Relaxed structures: amorphous Ge40S50Te10

A learned potential made each cell by melting and quenching, and DFT then relaxed it at 0 K.

A cell of the glass, with its volume free (Ge40S50Te10), relaxed in r2SCAN+rVV10:
100
Lattice="13.9045 0 0 0 13.9045 0 0 0 13.9045" pbc="T T T"
Ge 1.159 0.394 0.239
Te 12.769 1.878 0.293
Te 1.001 5.094 0.342
S 4.288 11.533 0.363
Ge 9.002 4.815 0.72
Ge 9.584 10.897 0.715
S 4.724 1.075 0.95
S 10.072 13.039 1.135
S 7.482 10.431 1.317
Ge 4.41 3.258 1.589
S 11.065 5.103 1.597
S 11.007 9.6 1.765
Ge 2.87 0.607 2.139
Ge 8.472 1.932 2.187
Ge 4.286 10.724 2.471
S 4.923 8.59 2.61
S 2.321 2.791 2.658
S 7.436 0.181 2.947
Te 7.43 4.281 2.898
S 2.12 10.417 3.034
Ge 12.774 2.078 3.079
S 10.349 2.122 3.549
Te 13.232 13.359 3.474
Ge 10.242 4.714 3.643
S 1.693 6.709 3.581
Ge 2.991 8.481 3.778
Ge 10.361 9.539 3.921
S 5.143 12.044 4.016
Te 9.105 7.243 4.244
Ge 9.307 13.503 4.358
Ge 3.301 13.364 4.499
S 4.661 1.308 4.946
S 12.281 9.796 4.909
Te 8.288 10.826 4.88
S 12.024 4.801 5.01
S 4.393 4.795 5.134
Ge 2.95 2.91 5.274
Ge 6.872 2.278 5.534
Ge 2.703 6.181 5.545
S 3.467 8.273 5.949
Ge 13.172 13.676 6.015
S 8.291 0.539 6.295
S 0.066 1.777 6.585
S 8.773 4.281 6.657
Ge 9.952 7.678 6.761
Ge 10.89 5.354 6.877
Ge 6.81 9.275 6.854
Ge 10.289 1.831 6.988
S 1.349 5.325 7.021
Ge 2.657 12.314 7.033
S 11.17 13.322 6.967
Ge 11.572 9.679 7.136
S 0.282 11.945 7.056
S 13.256 8.056 7.464
S 6.044 2.511 7.716
Ge 3.041 3.904 7.937
S 7.995 7.624 7.873
S 2.847 0.276 8.357
S 12.168 4.376 8.385
Ge 0.873 1.231 8.631
Ge 7.834 3.433 8.556
Ge 12.401 12.304 8.879
Ge 7.104 10.784 9.033
S 3.988 5.659 9.103
S 5.389 12.336 9.065
S 2.998 9.192 9.21
S 9.482 2.091 9.31
S 8.974 12.009 9.412
Ge 13.029 7.959 9.628
S 1.314 3.215 9.715
S 13.245 0.351 9.888
Ge 10.398 4.565 9.851
S 10.852 7.611 10.124
Ge 4.205 10.836 10.148
S 7.43 4.816 10.271
S 0.552 6.442 10.395
Ge 5.213 4.571 10.568
S 13.48 9.957 10.589
S 4.791 2.373 10.693
Ge 1.724 9.653 11.021
Te 6.193 9.497 11.387
S 2.608 11.665 11.413
Ge 2.741 2.677 11.531
Ge 9.069 12.324 11.597
S 10.747 13.782 11.624
S 11.567 4.493 11.892
S 2.042 0.651 12.082
Ge 11.02 6.623 12.165
S 4.804 5.628 12.523
S 9.824 10.397 12.462
Ge 0.536 6.939 12.574
S 7.202 13.116 12.597
S 2.09 8.517 12.896
Te 8.63 6.913 13.164
Ge 3.3 4.193 13.406
S 12.502 7.763 13.363
Ge 6.359 11.231 13.462
Te 8.844 2.431 13.578
Ge 11.761 13.42 13.611
Te 13.86 11.948 13.802

A cell of the glass, with its volume free (Ge40S50Te10), relaxed in r2SCAN+rVV10:
100
Lattice="13.8933 0 0 0 13.8933 0 0 0 13.8933" pbc="T T T"
S 1.88 12.775 0.01
S 10.131 8.404 0.418
Te 0.782 2.616 0.817
Te 2.296 7.034 0.764
S 10.355 0.083 0.899
S 0.142 10.124 1.05
Ge 10.349 11.755 1.269
S 5.549 4.88 1.432
Ge 11.374 6.855 1.474
Ge 2.32 11.031 1.547
S 6.597 8.027 1.561
S 8.213 11.161 1.594
Ge 5.339 2.493 1.69
Ge 8.579 8.983 1.925
Ge 13.266 13.532 2.204
S 9.867 5.384 2.281
Ge 3.58 5.539 2.381
Te 4.904 13.212 2.751
Ge 13.354 9.552 3.007
S 12.646 7.452 3.233
S 1.488 12.804 3.163
Te 8.383 1.643 3.281
S 2.562 3.824 3.37
Te 11.628 11.517 3.558
Ge 6.012 7.675 3.707
S 12.81 1.318 3.812
S 9.395 8.708 3.98
Ge 9.287 6.487 4.139
S 3.972 6.939 4.101
Ge 7.068 13.499 4.35
S 5.977 9.755 4.498
S 7.175 5.991 4.647
S 0.935 9.538 4.721
Ge 6.36 2.918 4.89
Ge 3.82 13.8 5.04
Ge 1.318 11.693 5.096
Ge 9.912 2.369 5.454
Ge 3.554 3.645 5.511
S 10.771 5.643 5.549
Ge 8.479 11.715 5.635
Ge 13.84 0.91 5.709
S 2.272 1.424 5.775
S 5.719 0.733 6.01
S 3.287 11.912 6.135
S 13.63 12.653 6.37
S 7.973 3.337 6.605
Ge 6.17 9.644 6.733
S 2.188 4.935 6.817
Te 9.869 13.779 6.788
S 13.111 2.469 7.11
S 7.713 8.107 7.128
S 11.231 9.026 7.118
S 6.847 11.656 7.297
Ge 11.075 6.809 7.448
S 13.149 6.026 7.712
S 4.253 9.122 7.707
Ge 8.072 1.473 8.166
S 0.91 9.318 8.234
S 5.333 5.654 8.619
Ge 3.243 4.821 8.799
S 3.632 2.582 8.953
Ge 12.261 1.458 9.083
Ge 0.177 7.418 9.229
S 9.99 2.615 9.285
Te 9.376 5.992 9.257
Ge 4.913 7.718 9.324
Ge 8.267 8.317 9.273
Ge 11.39 9.628 9.275
S 12.38 11.589 9.567
Ge 0.558 10.762 9.895
Te 5.87 13.43 10.044
S 9.374 10.077 10.055
S 1.965 12.464 10.08
Ge 1.939 6.184 10.505
Ge 4.957 1.86 10.633
Te 13.279 3.742 10.584
S 12.353 8.069 10.58
S 6.542 8.535 10.611
S 3.377 7.865 10.888
Ge 9.104 1.968 11.306
S 9.291 13.617 11.34
Ge 6.831 2.936 11.914
S 0.813 9.895 11.92
Ge 11.28 5.403 11.962
S 12.991 0.141 12.074
S 7.18 5.09 12.06
Ge 2.353 11.529 12.118
S 3.599 0.825 12.196
S 3.626 4.171 12.422
S 4.398 10.842 12.421
Ge 12.974 2.281 12.734
Ge 5.428 12.989 12.735
Ge 11.002 13.308 12.73
Ge 1.45 5.167 12.844
Ge 5.164 5.965 13.117
S 11.17 11.138 13.176
Te 10.465 3.021 13.367
S 6.854 1.862 13.878
Ge 3.354 2.38 13.89
S 12.679 5.929 13.855

A cell of the glass, with its volume free (Ge40S50Te10), relaxed in r2SCAN+rVV10:
100
Lattice="13.9477 0 0 0 13.9477 0 0 0 13.9477" pbc="T T T"
S 8.524 8.588 0.016
S 11.625 2.657 0.12
Ge 7.788 12.72 0.292
Ge 5.211 1.412 0.36
S 9.962 5.634 0.545
S 6.226 5.672 0.518
S 13.047 13.809 0.728
Ge 13.119 4.007 1.099
S 13.874 10.276 1.342
S 5.942 13.473 1.275
S 0.935 2.783 1.715
S 5.815 9.447 1.845
S 8.831 11.633 1.887
S 5.358 2.834 2.043
Ge 7.617 2.93 2.04
Ge 3.571 9.539 1.97
Ge 0.489 12.421 1.994
S 2.544 7.517 2.132
Ge 3.061 12.719 2.108
Ge 10.14 13.442 2.611
S 12.455 5.072 2.916
S 8.274 1.04 3.146
Te 8.366 4.932 3.526
S 3.003 10.856 3.626
S 2.777 0.625 3.751
Ge 10.837 3.769 3.925
S 13.438 12.496 4.001
S 4.875 5.821 4.128
Ge 2.899 6.904 4.25
S 13.138 1.726 4.815
Ge 9.242 2.018 5.047
Te 1.759 4.446 5.009
S 6.028 2.25 5.123
S 5.522 12.68 5.134
Ge 4.429 0.665 5.267
Te 9.794 13.188 5.448
Ge 0.743 13.936 5.363
Te 8.447 7.807 5.739
Ge 13.473 3.42 6.197
Te 11.388 4.893 6.279
Ge 5.216 5.527 6.349
Ge 2.756 8.446 6.26
S 4.787 9.364 6.324
S 1.014 9.851 6.296
Ge 7.307 12.902 6.468
Ge 9.569 10.181 6.634
Ge 6.177 7.67 6.927
S 3.246 0.99 7.133
Ge 6.192 3.393 7.069
S 7.4 10.785 7.102
Ge 2.961 5.176 7.241
Te 12.943 12.44 7.537
S 8.239 3.493 7.861
S 2.323 7.163 8.014
S 10.391 0.953 8.384
Ge 4.836 1.872 8.415
Ge 0.891 10.802 8.368
Te 0.112 2.392 8.527
S 9.808 6.698 8.761
S 2.761 11.894 8.816
S 13.195 7.61 9.004
Te 6.642 13.938 8.953
Ge 2.137 3.844 9.16
S 6.19 7.37 9.15
Ge 11.3 13.165 9.445
Ge 8.636 1.924 9.625
Te 9.667 11.061 9.667
Ge 11.497 6.766 10.137
S 3.741 2.625 10.21
Ge 13.8 9.411 10.245
Ge 6.114 9.625 10.159
Ge 8.398 7.661 10.365
Te 3.512 10.186 10.406
S 1.624 5.504 10.609
S 11.84 4.574 10.865
Ge 11.546 9.996 11.167
S 12.039 0.286 11.268
S 8.207 5.594 11.517
Ge 13.944 4.578 11.817
S 10.99 7.951 11.943
S 0.768 11.999 11.981
S 0.605 2.461 12.079
S 5.42 8.347 12.088
S 0.73 8.469 12.122
S 6.308 2.271 12.504
Ge 5.203 4.876 12.494
S 7.032 11.418 12.594
Ge 12.763 12.75 12.783
Ge 10.17 4.029 12.992
S 11.307 11.094 13.088
S 9.183 0.325 13.371
Ge 1.06 10.273 13.406
S 3.183 0.881 13.6
Ge 8.309 2.4 13.606
Ge 8.075 6.455 13.583
Ge 2.093 2.832 13.745
S 13.724 5.709 13.713
Ge 6.499 9.485 13.653
S 3.314 4.628 13.912
S 3.233 10.471 13.902

A cell of the glass, with its volume free (Ge40S50Te10), relaxed in r2SCAN+rVV10:
100
Lattice="13.9163 0 0 0 13.9163 0 0 0 13.9163" pbc="T T T"
Ge 0.089 5.301 0.047
Te 6.818 11.122 0.299
S 11.797 13.009 0.504
Ge 8.818 4.336 0.596
Ge 5.226 13.385 0.611
S 10.709 2.754 0.758
Ge 10.517 6.231 0.939
Te 2.707 11.92 1.195
S 1.255 6.945 1.264
Ge 10.133 10.088 1.373
S 0.618 1.256 1.743
S 12.667 9.407 1.676
S 9.447 7.915 1.873
S 4.709 8.175 1.93
Ge 9.474 1.072 2.107
Ge 6.18 2.427 2.174
Ge 12.792 0.052 2.33
S 12.125 5.514 2.387
Ge 13.371 7.354 2.433
Ge 6.049 9.92 2.385
S 6.117 0.275 2.668
S 4.446 3.695 2.797
Ge 1.972 13.856 3.235
Te 8.377 3.393 3.253
S 11.273 0.999 3.594
S 13.837 12.37 3.6
S 4.9 11.275 3.796
S 7.55 9.216 3.94
S 13.504 7.858 4.574
S 2.247 4.971 4.737
Te 10.256 11.206 4.748
Ge 4.349 4.388 4.979
Ge 4.74 0.797 5.428
S 13.068 4 5.388
S 10.358 6.203 5.435
Te 2.494 9.185 5.441
Ge 6.313 10.393 5.358
S 5.698 6.186 5.465
Ge 12.465 12.158 5.508
S 1.548 1.619 5.662
Ge 12.606 6.086 5.675
S 6.901 0.348 6.424
Ge 11.398 9.351 6.442
S 4.968 2.908 6.486
Ge 1.238 3.868 6.55
S 12.274 0.118 6.705
Ge 4.642 9.361 6.809
S 13.311 10.593 6.781
Ge 6.979 12.171 6.998
Ge 0.475 0.535 7.236
S 8.072 8.502 7.303
Ge 4.917 6.997 7.449
Ge 9.776 6.899 7.502
Ge 1.593 7.849 7.473
Ge 3.621 13.569 7.527
S 13.42 6.896 7.664
S 1.571 12.61 7.752
Te 8.038 4.745 7.953
S 2.953 6.151 8.069
S 8.769 12.056 8.327
Te 4.915 11.364 8.584
S 10.456 1.543 8.826
Ge 8.817 9.903 8.901
S 0.229 1.866 9.061
S 3.82 1.231 9.208
S 1.648 9.21 9.248
S 10.991 9.614 9.216
Ge 6.242 6.206 9.409
Ge 11.292 7.284 9.572
Ge 9.053 3.063 9.732
Ge 12.34 0.945 9.93
S 7.096 2.046 9.883
S 4.919 4.719 10.454
Ge 0 8.211 10.518
S 7.507 9.809 10.694
S 12.377 12.739 10.709
S 9.538 6.759 11.022
Ge 3.756 0.099 11.07
Ge 7.509 7.6 11.065
Te 1.006 5.591 11.175
S 2.495 12.179 11.21
S 5.857 13.182 11.496
S 9.867 3.889 11.638
Ge 3.489 6.091 11.572
Te 4.022 8.65 11.617
Ge 7.098 1.096 11.902
S 12.626 1.819 12.073
S 9.126 0.163 12.401
S 0.379 9.579 12.382
Ge 10.384 1.972 12.64
S 2.771 1.252 12.743
Ge 13.171 13.487 12.701
S 10.567 9.969 12.906
S 12.09 6.721 13.128
Ge 1.736 13.198 13.08
S 7.23 7.197 13.261
Te 5.98 2.873 13.443
Ge 12.437 8.984 13.383
S 3.924 5.633 13.735
Ge 5.071 7.573 13.732

A cell of the glass, with its volume free (Ge40S50Te10), relaxed in r2SCAN+rVV10:
100
Lattice="14.0441 0 0 0 14.0441 0 0 0 14.0441" pbc="T T T"
Ge 3.416 9.88 0.107
Te 1.1 11.75 0.209
Ge 4.248 13.829 0.158
Ge 11.265 12.325 0.38
Te 11.166 3.824 0.746
Te 0.74 5.286 0.736
Te 0.302 1.109 0.798
Ge 3.345 5.018 0.937
Ge 5.916 7.447 1.091
S 9.222 11.864 1.146
Ge 10.091 1.412 1.187
Ge 7.622 1.77 1.258
S 6.1 0.111 1.428
S 7.15 5.721 1.398
Ge 9.244 9.662 1.572
S 3.834 7.09 1.845
S 12.527 9.578 1.791
S 4.318 11.159 1.946
Ge 2.428 13.466 1.936
S 4.267 3.396 2.047
Ge 13.537 3.339 2.059
Ge 12.686 13.547 2.081
S 7.136 9.313 2.364
Ge 0.264 10.753 2.45
S 11.07 0.682 3.08
Ge 5.796 4.794 3.265
Ge 10.885 9.324 3.317
Te 7.677 2.856 3.552
S 1.546 9.332 3.579
S 13.739 12.465 3.748
Ge 3.451 10.485 3.871
S 1.272 4.993 4.272
Te 10.919 6.967 4.306
S 10.331 11.247 4.318
S 6.748 12.158 4.546
Ge 6.77 9.958 4.57
Ge 13.402 3.737 4.666
S 4.796 8.955 4.803
S 0.381 1.629 5.136
S 3.133 12.32 5.13
S 4.028 2.958 5.547
Ge 2.56 4.548 6.01
S 8.107 8.981 6.073
Ge 5.142 12.506 6.117
Ge 9.719 10.544 6.341
S 11.629 13.651 6.307
S 3.689 6.441 6.409
S 13.792 7.095 6.658
Ge 11.663 7.659 6.708
S 5.582 0.461 6.806
Ge 13.175 1.152 6.863
S 1.886 9.907 7.088
Ge 3.453 1.468 7.195
S 11.585 9.795 7.287
S 8.786 12.087 7.643
S 8.566 1.533 7.721
S 5.502 10.953 7.686
S 1.345 3.938 7.799
S 12.033 2.811 7.874
S 10.14 6.444 7.855
Ge 10.069 13.945 7.861
Ge 1.001 8.159 8.206
Ge 3.036 6.798 8.546
Ge 3.556 10.242 8.518
S 0.228 0.419 8.7
S 4.627 3.154 8.933
Ge 2.778 4.513 9.443
S 4.337 8.369 9.484
Ge 12.546 1.489 9.625
Ge 9.207 2.631 9.646
Te 7.466 4.747 9.781
S 0.008 9.24 9.92
S 2.684 11.773 9.908
S 12.871 5.849 9.99
Ge 10.829 6.751 9.952
S 10.878 14.024 9.969
Ge 7.071 12.697 10.142
S 10.518 8.932 10.387
S 6.961 10.501 10.834
Ge 4.523 12.734 10.762
Ge 5.32 2.709 11.104
Ge 13.855 7.43 11.199
S 12.983 2.591 11.472
Ge 7.615 1.65 11.567
Te 9.344 5.495 11.688
S 1.841 6.802 11.728
Ge 1.84 4.422 11.802
Te 3.381 0.942 11.925
Ge 10.769 2.765 12.151
S 7.498 13.604 12.29
Te 4.436 4.961 12.445
Ge 11.08 9.137 12.526
S 11.747 11.263 12.5
S 4.582 11.801 13.004
S 12.7 7.721 13.098
Ge 6.899 10.679 13.117
S 5.68 8.522 13.229
S 10.78 0.265 13.421
S 7.51 3.022 13.448
S 9.264 8.497 13.708

A cell of the glass, with its volume free (Ge40S50Te10), relaxed in r2SCAN+rVV10:
100
Lattice="13.8374 0 0 0 13.8374 0 0 0 13.8374" pbc="T T T"
Ge 4.345 10.498 0.011
Ge 2.683 0.961 0.173
Ge 11.839 5.473 0.195
S 9.603 8.06 0.277
S 12.549 13.172 0.255
Ge 6.39 4.559 0.435
S 9.635 1.548 0.55
Ge 7.405 1.192 0.62
S 0.234 5.748 0.604
Ge 7.627 11.388 0.881
Ge 10.453 13.353 0.988
Ge 0.968 3.72 1.13
S 1.106 10.402 1.078
S 6.241 6.468 1.532
Ge 9.527 5.987 1.557
S 6.532 13.245 1.621
Ge 13.238 11.643 1.817
S 6.417 2.807 1.863
S 3.057 3.587 1.85
Ge 3.93 6.871 1.967
S 4.403 9.276 2.149
S 11.728 10.054 2.301
S 13.247 2.668 2.357
Ge 2.009 13.751 2.723
S 8.057 10.275 2.786
Ge 2.476 10.242 2.886
S 10.179 13.25 3.204
S 9.503 3.357 3.418
Ge 10.041 11.041 3.407
S 3.486 12.189 3.408
S 0.011 12.94 3.482
Ge 3.381 3.889 4.214
Ge 0.286 3.123 4.345
S 11.557 6.321 4.378
S 4.395 6.536 4.38
S 1.554 8.951 4.404
S 1.334 5.041 4.494
S 8.101 7.562 4.459
Ge 7.861 4.038 4.807
Ge 10.936 4.299 4.906
Te 2.126 1.355 4.952
Ge 6.543 6.165 5.095
Te 5.03 10.052 5.528
S 10.489 10.269 5.477
Te 6.22 2.155 5.696
S 12.428 2.855 5.747
S 7.483 12.324 5.921
Ge 9.869 7.104 6
Ge 3.122 8.217 5.995
S 9.833 1.163 6.404
S 9.33 4.641 6.487
S 12.756 13.125 6.579
Ge 7.816 0.464 6.924
Ge 8.998 11.038 6.996
S 6.446 5.955 7.299
S 1.845 11.56 7.261
Te 3.31 4.253 7.44
S 4.333 0.027 7.62
Ge 11.057 13.788 7.817
Te 12.791 9.098 7.968
Ge 5.523 10.31 8.019
Ge 13.556 11.554 7.961
Ge 5.866 3.774 8.072
S 12.114 5.078 8.33
Te 7.864 9.214 8.414
S 1.121 1.174 8.583
S 10.089 12.006 8.703
Ge 2.483 13.176 8.655
Ge 5.701 12.64 8.936
Ge 0.48 5.771 9.02
S 7.418 0.278 9.102
S 4.277 8.947 9.303
S 11.642 1.416 9.393
Ge 2.482 2.907 9.426
S 8.92 3.594 9.722
Ge 10.75 4.827 10.023
S 13.538 12.231 10.095
Ge 0.107 9 10.337
S 4.087 1.726 10.454
Ge 13.612 0.691 10.603
S 1.134 4.107 10.606
Te 9.893 7.214 10.602
Ge 2.56 9.741 10.619
Ge 2.965 12.194 10.885
S 13.76 6.898 11.021
Ge 9.73 1.895 11.07
S 5.182 12.407 11.11
Te 11.859 3.596 12.072
Te 12.442 9.971 12.236
S 6.749 1.457 12.364
Ge 4.579 2.161 12.614
S 4.771 4.413 12.747
Ge 7.886 7.183 12.702
Ge 11.495 7.579 12.665
Te 3.15 8.349 12.684
S 1.906 13.035 12.658
S 1.064 2.315 13.232
S 8.455 4.814 13.39
S 6.604 9.976 13.383
S 9.423 11.878 13.526
